Relaxed crystal structures

RbLiI2 (Pna21), relaxed in r2SCAN:
{"group": "Pna2_1", "cell": {"a": 7.366, "b": 12.411, "c": 7.279}, "sites": [["Rb", "4a", -0.0309, 0.126, 0], ["Li", "4a", 0.0605, 0.6252, 0.0638], ["I", "4a", 0.0309, 0.5847, 0.4405], ["I", "4a", 0.0724, 0.1647, 0.4939]]}

KLiI2 (Pna21), relaxed in r2SCAN:
{"group": "Pna2_1", "cell": {"a": 7.069, "b": 12.322, "c": 7.066}, "sites": [["K", "4a", -0.0089, 0.1253, 0], ["Li", "4a", 0.063, 0.6252, 0.0627], ["I", "4a", 0.0104, 0.5944, 0.4523], ["I", "4a", 0.0493, 0.1552, 0.496]]}

RbGaO2 (Pna21), relaxed in r2SCAN:
{"group": "Pna2_1", "cell": {"a": 5.693, "b": 8.224, "c": 5.613}, "sites": [["Rb", "4a", 0.0034, 0.122, 0], ["Ga", "4a", 0.0251, 0.6244, 0.0111], ["O", "4a", 0.0124, 0.5589, 0.3262], ["O", "4a", 0.1788, 0.2072, 0.4523]]}

NaAlSeS (Pna21), relaxed in r2SCAN:
{"group": "Pna2_1", "cell": {"a": 6.879, "b": 9.094, "c": 6.343}, "sites": [["Na", "4a", 0.0787, 0.1246, 0], ["Al", "4a", 0.0581, 0.6206, 0.0553], ["S", "4a", 0.0327, 0.593, 0.4078], ["Se", "4a", 0.107, 0.1576, 0.4595]]}

BiCl3 (Pnma), relaxed in r2SCAN:
{"group": "Pnma", "cell": {"a": 7.74, "b": 8.937, "c": 6.417}, "sites": [["Bi", "4c", 0.0573, 0.25, 0.0102], ["Cl", "4c", 0.4456, 0.25, 0.8552], ["Cl", "8d", 0.1726, 0.5624, 0.8594]]}

NaAlSeS (Pna21), relaxed in r2SCAN:
{"group": "Pna2_1", "cell": {"a": 6.368, "b": 9.317, "c": 6.567}, "sites": [["Na", "4a", 0.0296, 0.1155, 0], ["Al", "4a", 0.0665, 0.6315, 0.0062], ["Se", "4a", 0.0318, 0.5954, 0.366], ["S", "4a", 0.0942, 0.1631, 0.4161]]}

KAlS2 (Pna21), relaxed in r2SCAN:
{"group": "Pna2_1", "cell": {"a": 6.415, "b": 9.944, "c": 6.373}, "sites": [["K", "4a", -0.0109, 0.1237, 0], ["Al", "4a", 0.0457, 0.6253, 0.0464], ["S", "4a", 0.0212, 0.5746, 0.3927], ["S", "4a", 0.1187, 0.1801, 0.4723]]}

CsInO2 (Pna21), relaxed in r2SCAN:
{"group": "Pna2_1", "cell": {"a": 6.176, "b": 9.049, "c": 6.13}, "sites": [["Cs", "4a", 0.0158, 0.1236, 0], ["In", "4a", 0.0323, 0.6247, 0.0141], ["O", "4a", 0.0144, 0.5663, 0.3394], ["O", "4a", 0.1544, 0.1926, 0.4541]]}

NaAlSeS (Cc), relaxed in r2SCAN:
{"group": "Cc", "cell": {"a": 9.346, "b": 9.159, "c": 6.634, "beta": 136.88}, "sites": [["Na", "4a", 0.5, 0.8826, 0], ["Al", "4a", -0.0213, 0.8693, -0.0348], ["S", "4a", 0.638, 0.8398, 0.5358], ["Se", "4a", 0.0747, 0.9049, 0.4089]]}

NaAlSeS (C2/c), relaxed in r2SCAN:
{"group": "C2/c", "cell": {"a": 10.488, "b": 10.488, "c": 13.674, "beta": 101.08}, "sites": [["Na", "8f", 0.4656, 0.3126, 0.1164], ["Na", "8f", 0.2821, 0.0618, 0.3778], ["Al", "8f", 0.098, 0.1888, 0.1465], ["Al", "8f", 0.1496, 0.4363, 0.3541], ["Se", "4e", 0, 0.0529, 0.25], ["Se", "4e", 0, 0.5717, 0.25], ["Se", "8f", 0.2595, 0.3124, 0.2505], ["S", "8f", 0.2001, 0.0629, 0.0497], ["S", "8f", 0.0504, 0.3124, 0.4528]]}

NaAlSeS (C2/c), relaxed in r2SCAN:
{"group": "C2/c", "cell": {"a": 10.463, "b": 10.462, "c": 13.854, "beta": 100.87}, "sites": [["Na", "8f", 0.4669, 0.3127, 0.1261], ["Na", "8f", 0.2802, 0.0614, 0.372], ["Al", "8f", 0.099, 0.1897, 0.1548], ["Al", "8f", 0.1465, 0.4351, 0.3454], ["S", "4e", 0, 0.0609, 0.25], ["S", "4e", 0, 0.5636, 0.25], ["S", "8f", 0.2514, 0.3124, 0.2501], ["Se", "8f", 0.2003, 0.0628, 0.0498], ["Se", "8f", 0.0515, 0.3121, 0.4558]]}
